Relaxed structures: Fd-3m ZnGa2O4(100) on P4mm PbTiO3(210)

2 cells of ZnGa2O4(100) on 2 of PbTiO3(210), with [010] along [001]; the film is strained by +4.7% and −0.7% in the plane and −2.3% along its normal. The learned potential PET-MAD placed the film on the substrate, for up to three pairs of terminations. DFT then relaxed up to 6 Å on each side of the interface, with the rest of the substrate held and the rest of the film rigid, and the same atoms of each slab alone.

The strained slab of Fd-3m ZnGa2O4(100) alone (36 Ga, 72 O and 18 Zn atoms), relaxed in r2SCAN+rVV10:
126
Lattice="8.2659 0 0 0 8.7102 0 0 0 33.6" pbc="T T F"
O 2.99 4.772 7.115
O 7.546 0.961 7.593
O 3.762 1.587 7.909
Ga 3.474 3.304 7.906
O 8.243 6.333 7.874
Zn 1.768 5.711 8.077
Ga 7.884 8.062 8.097
Zn 6.928 1.973 9.047
Ga 3.452 1.125 9.71
O 3.326 3.471 9.802
Ga 7.594 5.649 9.814
O 5.722 5.854 9.782
O 1.533 1.47 9.88
O 7.712 3.532 9.892
O 7.484 7.779 9.922
O 5.506 1.079 10.015
O 1.268 5.352 9.961
O 3.628 7.936 9.96
Ga 1.441 3.332 10.149
Ga 5.526 7.729 10.115
Zn 4.525 4.676 10.845
Zn 0.43 0.3 10.999
O 3.54 1.169 11.83
O 7.683 5.512 11.827
Ga 5.478 1.326 11.938
Ga 1.389 5.665 11.928
Ga 3.428 7.856 11.919
O 7.485 1.478 12.013
O 5.587 3.382 11.982
Ga 7.542 3.514 11.95
O 1.27 3.61 11.994
O 3.352 5.802 12.001
O 1.46 7.693 12.002
O 5.424 7.958 11.993
Zn 2.464 2.352 12.976
Zn 6.58 6.714 12.979
O 5.596 1.446 13.901
O 7.477 3.362 13.902
O 1.463 5.801 13.901
O 3.344 7.717 13.902
O 1.278 1.184 14.038
Ga 7.571 1.315 13.968
Ga 5.504 3.493 13.97
O 3.529 3.624 14.037
O 5.411 5.539 14.038
Ga 3.438 5.67 13.968
Ga 1.371 7.848 13.97
O 7.662 7.979 14.037
Zn 4.471 0.226 14.986
Zn 0.338 4.581 14.986
O 7.659 1.179 15.935
O 5.415 3.63 15.936
O 3.526 5.534 15.935
O 1.282 7.985 15.936
Ga 1.371 1.317 16.003
Ga 3.437 3.493 16.002
Ga 5.504 5.672 16.003
Ga 7.57 7.848 16.002
O 3.35 1.451 16.069
O 1.458 3.357 16.07
O 7.482 5.806 16.069
O 5.591 7.712 16.07
Zn 6.537 2.403 17.018
Zn 2.404 6.758 17.018
Ga 3.438 1.315 18.034
O 1.463 1.446 17.968
O 3.344 3.362 17.968
Ga 1.371 3.493 18.037
Ga 7.571 5.67 18.034
O 5.596 5.801 17.968
O 7.477 7.717 17.968
Ga 5.504 7.848 18.037
O 5.411 1.184 18.104
O 7.662 3.624 18.103
O 1.278 5.539 18.104
O 3.529 7.979 18.103
Zn 0.338 0.226 19.052
Zn 4.471 4.581 19.052
O 3.526 1.179 20.001
O 1.282 3.63 20.002
O 7.659 5.534 20.001
O 5.415 7.985 20.002
Ga 5.504 1.317 20.069
O 7.482 1.451 20.135
O 5.591 3.357 20.136
Ga 7.57 3.493 20.068
Ga 1.371 5.672 20.069
O 3.35 5.806 20.135
O 1.458 7.712 20.136
Ga 3.437 7.848 20.068
Zn 2.353 2.356 21.073
Zn 6.486 6.711 21.073
O 5.608 1.443 22.03
O 7.476 3.354 22.038
O 3.498 3.654 22.047
O 1.475 5.798 22.03
O 3.343 7.709 22.038
O 7.631 8.009 22.047
Ga 7.583 1.341 22.1
Ga 5.498 3.519 22.089
Ga 3.45 5.696 22.1
Ga 1.365 7.874 22.089
O 1.258 1.17 22.231
O 5.391 5.525 22.231
Zn 4.544 0.142 23.102
Zn 0.411 4.497 23.102
Ga 3.323 3.43 23.921
Ga 7.456 7.785 23.921
O 5.286 3.56 24.031
O 1.153 7.915 24.031
O 7.589 1.135 24.136
O 3.424 1.463 24.107
O 3.456 5.49 24.136
O 7.557 5.818 24.107
O 1.486 3.27 24.204
O 5.619 7.625 24.204
Ga 1.328 1.301 24.317
Ga 5.461 5.656 24.317
Zn 6.139 2.081 25.028
Zn 2.006 6.436 25.028
Ga 3.518 1.2 26.04
Ga 7.651 5.555 26.04
O 1.798 0.916 26.115
O 5.931 5.271 26.115
O 5.13 1.589 26.513
O 0.997 5.944 26.513

The interface (36 Ga, 138 O, 22 Pb, 22 Ti and 18 Zn atoms), relaxed in r2SCAN+rVV10:
236
Lattice="8.2659 0 0 0 8.7102 0 0 0 51.84" pbc="T T F"
O 2.487 1.316 6.743
O 6.62 1.316 6.743
Pb 0.225 5.2 7.15
Pb 4.358 5.2 7.15
O 0.367 2.899 7.79
O 4.5 2.899 7.79
O 2.536 7.063 7.753
O 6.669 7.063 7.753
Pb 3.989 0.124 7.937
Pb 8.121 0.124 7.937
Ti 2.187 2.605 7.909
Ti 6.32 2.605 7.909
O 2.481 4.507 8.256
O 6.614 4.507 8.256
O 0.429 6.029 9.327
O 4.562 6.029 9.327
Ti 2.269 6.264 9.364
Ti 6.402 6.264 9.364
O 2.516 1.748 9.493
O 6.649 1.748 9.493
O 2.512 7.815 10.398
O 6.644 7.815 10.398
Pb 0.052 3.524 10.477
Pb 4.185 3.524 10.477
Ti 2.203 0.833 11.2
Ti 6.336 0.833 11.2
O 0.447 0.874 11.244
O 4.58 0.874 11.244
O 2.556 5.167 11.165
O 6.689 5.167 11.165
O 2.542 2.613 12.066
O 6.676 2.613 12.066
Pb 0.016 6.968 12.066
Pb 4.149 6.968 12.066
O 2.542 0 12.937
O 6.676 0 12.937
O 0.443 4.355 12.937
Ti 2.231 4.355 12.937
O 4.576 4.355 12.937
Ti 6.364 4.355 12.937
Pb 0.016 1.742 13.808
Pb 4.149 1.742 13.808
O 2.542 6.097 13.808
O 6.676 6.097 13.808
O 2.542 3.484 14.679
O 6.676 3.484 14.679
O 0.443 7.839 14.679
Ti 2.231 7.839 14.679
O 4.576 7.839 14.679
Ti 6.364 7.839 14.679
O 2.542 0.871 15.55
O 6.676 0.871 15.55
Pb 0.016 5.226 15.55
Pb 4.149 5.226 15.55
O 0.443 2.613 16.421
Ti 2.231 2.613 16.421
O 4.576 2.613 16.421
Ti 6.364 2.613 16.421
O 2.542 6.968 16.421
O 6.676 6.968 16.421
Pb 0.016 0 17.292
Pb 4.149 0 17.292
O 2.542 4.355 17.292
O 6.676 4.355 17.292
O 2.542 1.742 18.163
O 6.676 1.742 18.163
O 0.443 6.097 18.163
Ti 2.231 6.097 18.163
O 4.576 6.097 18.163
Ti 6.364 6.097 18.163
Pb 0.016 3.484 19.034
Pb 4.149 3.484 19.034
O 2.542 7.839 19.034
O 6.676 7.839 19.034
O 0.443 0.871 19.905
Ti 2.231 0.871 19.905
O 4.576 0.871 19.905
Ti 6.364 0.871 19.905
O 2.542 5.226 19.905
O 6.676 5.226 19.905
O 2.563 2.605 20.84
O 6.68 2.629 20.781
Pb 4.173 6.972 20.772
Pb 8.249 6.955 20.769
O 6.727 0.019 21.604
O 2.57 8.691 21.575
O 0.478 4.356 21.681
Ti 2.259 4.367 21.696
O 4.556 4.393 21.668
Ti 6.33 4.397 21.688
Pb 0.021 1.661 22.323
Pb 4.239 1.696 22.414
O 6.695 6.099 22.506
O 2.554 6.122 22.551
O 4.628 7.805 23.269
O 6.49 3.473 23.422
O 0.474 7.821 23.428
Ti 2.262 7.892 23.367
O 2.446 3.583 23.537
Ti 6.414 7.846 23.553
O 2.599 1.001 23.956
O 6.749 0.923 24.144
Pb 0.189 5.358 24.188
Pb 4.247 5.621 24.36
Ti 2.023 2.391 24.97
Ti 6.744 2.536 25.021
O 6.483 6.928 25.131
O 2.667 7.232 25.111
O 0.24 2.964 25.195
O 6.109 4.282 25.988
O 1.44 0.941 26.273
O 3.073 3.229 26.284
O 5.572 1.708 26.398
Ga 1.462 7.837 26.389
O 0.626 6.163 26.538
Zn 6.854 6.042 26.825
Ga 4.792 3.349 26.857
Zn 2.107 2.022 27.735
Ga 5.599 1.025 28.243
Ga 1.33 5.539 28.269
O 3.265 5.733 28.271
O 1.591 7.742 28.314
O 7.436 1.454 28.446
O 5.391 7.823 28.421
O 3.59 1.03 28.493
O 1.156 3.523 28.49
O 7.523 5.298 28.524
O 5.455 3.322 28.572
Ga 3.48 7.617 28.599
Ga 7.41 3.332 28.662
Zn 0.332 0.195 29.415
Zn 4.35 4.659 29.532
O 1.264 5.48 30.308
O 5.437 1.052 30.377
Ga 3.502 1.248 30.451
O 1.499 1.387 30.503
O 3.326 3.305 30.53
Ga 1.363 3.45 30.478
O 7.655 3.562 30.533
Ga 7.567 5.616 30.451
O 7.52 7.64 30.503
Ga 5.55 7.79 30.451
O 3.55 7.878 30.471
O 5.588 5.772 30.552
Zn 6.497 2.279 31.492
Zn 2.374 6.656 31.484
O 3.361 1.379 32.422
O 1.48 3.295 32.423
O 7.494 5.734 32.422
O 5.613 7.65 32.423
Ga 1.386 1.248 32.489
Ga 3.453 3.426 32.491
Ga 5.519 5.603 32.489
Ga 7.586 7.781 32.491
O 7.679 1.117 32.559
O 5.428 3.557 32.558
O 3.546 5.472 32.559
O 1.295 7.912 32.558
Zn 4.486 0.159 33.507
Zn 0.353 4.514 33.507
O 1.298 1.112 34.456
Ga 7.586 1.25 34.524
Ga 5.519 3.426 34.523
O 3.542 3.563 34.457
O 5.431 5.467 34.456
Ga 3.453 5.605 34.524
Ga 1.387 7.781 34.523
O 7.675 7.918 34.457
O 5.607 1.384 34.59
O 7.499 3.29 34.591
O 1.474 5.739 34.59
O 3.366 7.645 34.591
Zn 2.419 2.336 35.539
Zn 6.552 6.691 35.539
O 7.494 1.379 36.489
O 5.613 3.295 36.489
O 3.361 5.734 36.489
O 1.48 7.65 36.489
O 3.546 1.117 36.625
Ga 5.519 1.248 36.555
Ga 7.586 3.426 36.558
O 1.295 3.557 36.624
O 7.679 5.472 36.625
Ga 1.386 5.603 36.555
Ga 3.453 7.781 36.558
O 5.428 7.912 36.624
Zn 0.353 0.159 37.573
Zn 4.486 4.514 37.573
O 5.431 1.112 38.522
O 7.675 3.563 38.524
O 1.298 5.467 38.522
O 3.542 7.918 38.524
Ga 3.453 1.25 38.59
Ga 1.387 3.426 38.589
Ga 7.586 5.605 38.59
Ga 5.519 7.781 38.589
O 1.474 1.384 38.657
O 3.366 3.29 38.657
O 5.607 5.739 38.657
O 7.499 7.645 38.657
Zn 6.554 2.336 39.563
Zn 2.421 6.691 39.563
O 7.657 1.099 40.641
Ga 1.375 1.268 40.627
O 3.361 1.382 40.563
O 1.48 3.293 40.563
Ga 3.47 3.418 40.619
O 5.45 3.578 40.631
O 3.524 5.455 40.641
Ga 5.508 5.624 40.627
O 7.494 5.737 40.563
O 5.613 7.648 40.563
Ga 7.603 7.774 40.619
O 1.318 7.933 40.631
Zn 4.435 0.116 41.625
Zn 0.302 4.472 41.625
O 1.243 1.121 42.615
Ga 7.53 1.252 42.574
Ga 5.594 3.445 42.56
O 3.637 3.582 42.578
O 5.376 5.476 42.615
Ga 3.397 5.607 42.574
Ga 1.461 7.8 42.56
O 7.77 7.937 42.578
O 7.462 3.196 42.717
O 3.329 7.551 42.717
O 5.588 1.398 42.809
O 1.455 5.753 42.809
Zn 2.436 2.378 43.818
Zn 6.569 6.733 43.818
Ga 4.8 0.451 44.486
Ga 0.667 4.806 44.486
O 3.244 1.047 44.816
O 7.377 5.402 44.816
O 2.013 3.841 44.895
O 6.146 8.196 44.895

The strained slab of Fd-3m ZnGa2O4(100) alone (36 Ga, 72 O and 18 Zn atoms), relaxed in r2SCAN+rVV10:
126
Lattice="8.2659 0 0 0 8.7102 0 0 0 32" pbc="T T F"
O 1.814 0.857 6.636
O 5.681 5.958 6.607
O 3.561 3.447 6.678
Ga 4.506 4.796 7.113
O 0.762 6.359 7.121
Ga 1.386 8.02 7.188
Zn 2.678 2.172 7.695
Zn 7.051 6.349 7.752
O 3.628 5.683 8.709
O 5.952 3.18 8.845
Ga 1.615 5.524 8.789
O 7.762 1.315 8.889
O 1.527 3.475 8.922
O 3.948 0.986 8.966
Ga 5.882 1.214 9.042
O 1.94 7.66 8.991
O 5.797 7.834 8.985
Ga 7.844 3.236 9.092
O 7.91 5.252 9.104
Ga 3.86 7.641 9.07
Zn 0.647 0.163 9.991
Zn 4.861 4.4 9.964
O 1.647 5.389 10.833
Ga 1.745 3.373 10.934
O 5.759 1.026 10.97
Ga 3.79 1.163 10.963
O 1.834 1.325 11.036
O 3.704 3.216 11.021
O 8.035 3.452 11.007
Ga 7.936 5.502 10.998
O 5.931 5.654 11.049
O 7.857 7.56 11.041
Ga 5.898 7.696 10.971
O 3.918 7.815 10.968
Zn 6.886 2.243 12.04
Zn 2.738 6.584 11.983
O 3.706 1.301 12.937
O 1.825 3.217 12.938
O 7.839 5.656 12.937
O 5.958 7.572 12.938
Ga 1.731 1.169 13.004
Ga 3.798 3.348 13.006
Ga 5.864 5.525 13.004
Ga 7.931 7.703 13.006
O 8.024 1.039 13.074
O 5.773 3.478 13.073
O 3.891 5.394 13.074
O 1.64 7.833 13.073
Zn 4.831 0.081 14.022
Zn 0.698 4.436 14.022
O 1.643 1.033 14.971
Ga 7.931 1.171 15.039
Ga 5.865 3.348 15.038
O 3.887 3.484 14.972
O 5.776 5.388 14.971
Ga 3.798 5.526 15.039
Ga 1.732 7.703 15.038
O 8.02 7.839 14.972
O 5.952 1.305 15.105
O 7.844 3.212 15.106
O 1.82 5.66 15.105
O 3.711 7.567 15.106
Zn 2.765 2.258 16.054
Zn 6.898 6.613 16.054
O 7.839 1.301 17.003
O 5.958 3.217 17.004
O 3.706 5.656 17.003
O 1.825 7.572 17.004
O 3.891 1.039 17.14
Ga 5.864 1.169 17.07
Ga 7.931 3.348 17.073
O 1.64 3.478 17.139
O 8.024 5.394 17.14
Ga 1.731 5.525 17.07
Ga 3.798 7.703 17.073
O 5.773 7.833 17.139
Zn 0.698 0.081 18.088
Zn 4.831 4.436 18.088
O 5.776 1.033 19.037
O 8.02 3.484 19.038
O 1.643 5.388 19.037
O 3.887 7.839 19.038
Ga 3.798 1.171 19.105
Ga 1.732 3.348 19.104
Ga 7.931 5.526 19.105
Ga 5.865 7.703 19.104
O 1.82 1.305 19.171
O 3.711 3.212 19.172
O 5.952 5.66 19.171
O 7.844 7.567 19.172
Zn 6.9 2.257 20.078
Zn 2.767 6.613 20.078
Ga 1.72 1.19 21.142
O 3.707 1.304 21.078
O 1.825 3.214 21.078
Ga 3.815 3.34 21.134
O 5.796 3.5 21.146
Ga 5.853 5.545 21.142
O 7.839 5.659 21.078
O 5.958 7.569 21.078
Ga 7.948 7.695 21.134
O 1.663 7.855 21.146
O 8.002 1.021 21.156
O 3.869 5.376 21.156
Zn 4.78 0.038 22.14
Zn 0.647 4.393 22.14
O 1.588 1.042 23.13
Ga 7.876 1.174 23.088
Ga 5.939 3.367 23.075
O 3.982 3.504 23.093
O 5.721 5.397 23.13
Ga 3.743 5.529 23.088
Ga 1.806 7.722 23.075
O 8.115 7.859 23.093
O 7.807 3.118 23.231
O 3.674 7.473 23.231
O 5.933 1.319 23.324
O 1.8 5.675 23.324
Zn 2.782 2.3 24.333
Zn 6.915 6.655 24.333
Ga 5.146 0.373 25.001
Ga 1.013 4.728 25.001
O 3.59 0.969 25.331
O 7.723 5.324 25.331
O 2.358 3.762 25.41
O 6.491 8.117 25.41

The interface (36 Ga, 138 O, 22 Pb, 22 Ti and 18 Zn atoms), relaxed in r2SCAN+rVV10:
236
Lattice="8.2659 0 0 0 8.7102 0 0 0 51.2" pbc="T T F"
O 0.549 2.516 6.578
O 4.681 2.516 6.578
Ti 2.258 2.722 7.035
Ti 6.391 2.722 7.035
O 2.388 7.176 6.971
O 6.521 7.176 6.971
Pb 0.102 8.415 7.622
Pb 4.235 8.415 7.622
O 2.443 4.346 7.709
O 6.576 4.346 7.709
Ti 2.212 6.16 8.415
Ti 6.345 6.16 8.415
O 2.506 1.66 8.456
O 6.639 1.66 8.456
O 0.398 6.185 8.614
O 4.53 6.185 8.614
O 2.563 7.834 9.509
O 6.696 7.834 9.509
Pb 0.036 3.622 9.567
Pb 4.169 3.622 9.567
Ti 2.231 0.823 10.312
Ti 6.364 0.823 10.312
O 0.466 0.871 10.272
O 4.599 0.871 10.272
O 2.557 5.187 10.33
O 6.69 5.187 10.33
O 2.568 2.607 11.148
O 6.701 2.607 11.148
Pb 0.001 6.95 11.139
Pb 4.134 6.95 11.139
O 2.542 0 12.05
O 6.676 0 12.05
O 0.443 4.355 12.05
Ti 2.231 4.355 12.05
O 4.576 4.355 12.05
Ti 6.364 4.355 12.05
Pb 0.016 1.742 12.921
Pb 4.149 1.742 12.921
O 2.542 6.097 12.921
O 6.676 6.097 12.921
O 2.542 3.484 13.792
O 6.676 3.484 13.792
O 0.443 7.839 13.792
Ti 2.231 7.839 13.792
O 4.576 7.839 13.792
Ti 6.364 7.839 13.792
O 2.542 0.871 14.663
O 6.676 0.871 14.663
Pb 0.016 5.226 14.663
Pb 4.149 5.226 14.663
O 0.443 2.613 15.534
Ti 2.231 2.613 15.534
O 4.576 2.613 15.534
Ti 6.364 2.613 15.534
O 2.542 6.968 15.534
O 6.676 6.968 15.534
Pb 0.016 0 16.405
Pb 4.149 0 16.405
O 2.542 4.355 16.405
O 6.676 4.355 16.405
O 2.542 1.742 17.276
O 6.676 1.742 17.276
O 0.443 6.097 17.276
Ti 2.231 6.097 17.276
O 4.576 6.097 17.276
Ti 6.364 6.097 17.276
Pb 0.016 3.484 18.147
Pb 4.149 3.484 18.147
O 2.542 7.839 18.147
O 6.676 7.839 18.147
O 0.443 0.871 19.018
Ti 2.231 0.871 19.018
O 4.576 0.871 19.018
Ti 6.364 0.871 19.018
O 2.542 5.226 19.018
O 6.676 5.226 19.018
O 2.53 2.616 19.929
O 6.7 2.626 19.909
Pb 0.016 6.992 19.877
Pb 4.133 6.986 19.885
O 6.731 0.064 20.742
O 0.432 4.356 20.71
Ti 6.398 4.399 20.734
O 2.494 0.03 20.77
O 4.606 4.317 20.838
Ti 2.194 4.37 20.776
Pb 0.072 1.714 21.544
O 2.512 6.109 21.496
O 6.649 6.143 21.503
Pb 4.117 1.747 21.689
O 4.54 7.846 22.428
Ti 2.201 7.797 22.508
Ti 6.375 7.837 22.521
O 0.413 7.859 22.519
O 6.788 3.587 22.571
O 2.364 3.491 22.678
Pb 4.343 5.314 23.251
O 2.571 0.766 23.501
O 6.453 0.922 23.452
Pb 0.105 5.409 23.461
O 2.435 6.625 24.012
O 6.6 6.885 24.035
Ti 6.498 2.639 24.105
O 4.634 3.009 24.058
Ti 2.155 2.542 24.33
O 0.38 2.433 24.406
Pb 4.236 8.42 24.929
Pb 0.089 8.216 25.536
O 6.31 3.533 25.825
O 2.286 3.915 25.78
O 0.309 5.955 25.824
O 3.505 1.749 25.884
Ga 2.239 5.96 25.916
Ga 4.368 3.52 25.997
O 4.184 5.622 26.016
O 2.222 7.881 26.221
Zn 7.336 4.84 26.852
Zn 3.039 0.51 27.336
Ga 2.088 3.714 27.906
O 4.087 3.755 27.913
O 2.242 5.67 27.932
Ga 4.241 5.836 27.923
O 6.314 1.339 27.964
O 8.169 8.276 27.968
O 1.828 1.726 28.141
O 0.096 3.582 28.057
O 6.211 6.082 28.053
O 4.357 7.955 28.089
Ga 8.148 1.582 28.203
Ga 6.287 8.136 28.217
Zn 1.095 6.963 28.913
Zn 5.219 2.588 29.017
O 4.273 6.01 29.927
O 2.01 3.599 29.961
Ga 0.056 3.78 30.041
Ga 6.238 5.867 30.034
O 4.05 1.395 30.105
Ga 2.075 1.595 30.084
O 0.087 1.719 30.095
O 6.323 3.856 30.104
O 8.224 5.779 30.102
O 6.132 7.909 30.093
Ga 4.14 8.029 30.061
O 2.176 8.204 30.085
Zn 3.134 4.812 31.028
Zn 7.259 0.449 31.123
O 2.189 1.411 32.008
O 8.203 3.85 32.008
O 6.322 5.766 32.008
O 4.069 8.206 32.008
Ga 4.162 1.542 32.077
O 6.137 1.673 32.143
O 4.255 3.588 32.144
Ga 6.228 3.719 32.074
Ga 0.029 5.897 32.077
O 2.004 6.028 32.143
O 0.122 7.943 32.144
Ga 2.095 8.074 32.074
Zn 1.062 2.63 33.092
Zn 5.195 6.985 33.092
O 4.251 1.679 34.043
O 6.14 3.583 34.041
O 0.118 6.034 34.043
O 2.007 7.938 34.041
Ga 6.229 1.542 34.108
Ga 4.162 3.721 34.11
Ga 2.095 5.897 34.108
Ga 0.029 8.076 34.11
O 8.208 1.406 34.176
O 2.183 3.855 34.176
O 4.075 5.761 34.176
O 6.316 8.21 34.176
Zn 3.128 0.452 35.125
Zn 7.261 4.807 35.125
O 6.322 1.411 36.074
Ga 0.029 1.542 36.143
Ga 2.095 3.719 36.14
O 4.069 3.85 36.074
O 2.189 5.766 36.074
Ga 4.162 5.897 36.143
Ga 6.228 8.074 36.14
O 8.203 8.206 36.074
O 2.004 1.673 36.21
O 0.122 3.588 36.21
O 6.137 6.028 36.21
O 4.255 7.943 36.21
Zn 5.195 2.63 37.158
Zn 1.062 6.985 37.158
O 0.118 1.679 38.109
O 2.007 3.583 38.107
O 4.251 6.034 38.109
O 6.14 7.938 38.107
O 4.075 1.406 38.242
Ga 2.095 1.542 38.175
Ga 0.029 3.721 38.176
O 6.316 3.855 38.242
O 8.208 5.761 38.242
Ga 6.229 5.897 38.175
Ga 4.162 8.076 38.176
O 2.183 8.21 38.242
Zn 7.263 0.452 39.148
Zn 3.13 4.807 39.148
O 2.189 1.409 40.148
O 8.203 3.853 40.148
O 6.322 5.764 40.148
O 4.07 8.208 40.148
Ga 4.179 1.534 40.205
O 6.16 1.694 40.216
O 4.233 3.57 40.226
Ga 6.216 3.74 40.213
Ga 0.046 5.889 40.205
O 2.026 6.049 40.216
O 0.1 7.926 40.226
Ga 2.083 8.095 40.213
Zn 1.011 2.587 41.21
Zn 5.144 6.943 41.21
Ga 6.303 1.561 42.146
Ga 2.17 5.916 42.146
O 4.346 1.698 42.163
O 6.085 3.592 42.2
Ga 4.106 3.723 42.159
O 0.213 6.053 42.163
O 1.952 7.947 42.2
Ga 8.239 8.078 42.159
O 8.171 1.312 42.302
O 4.038 5.667 42.302
O 2.164 3.869 42.394
O 6.297 8.224 42.394
Zn 3.145 0.494 43.403
Zn 7.278 4.849 43.403
Ga 1.376 2.922 44.072
Ga 5.509 7.277 44.072
O 8.086 3.518 44.402
O 3.954 7.873 44.402
O 2.722 1.956 44.48
O 6.855 6.312 44.48
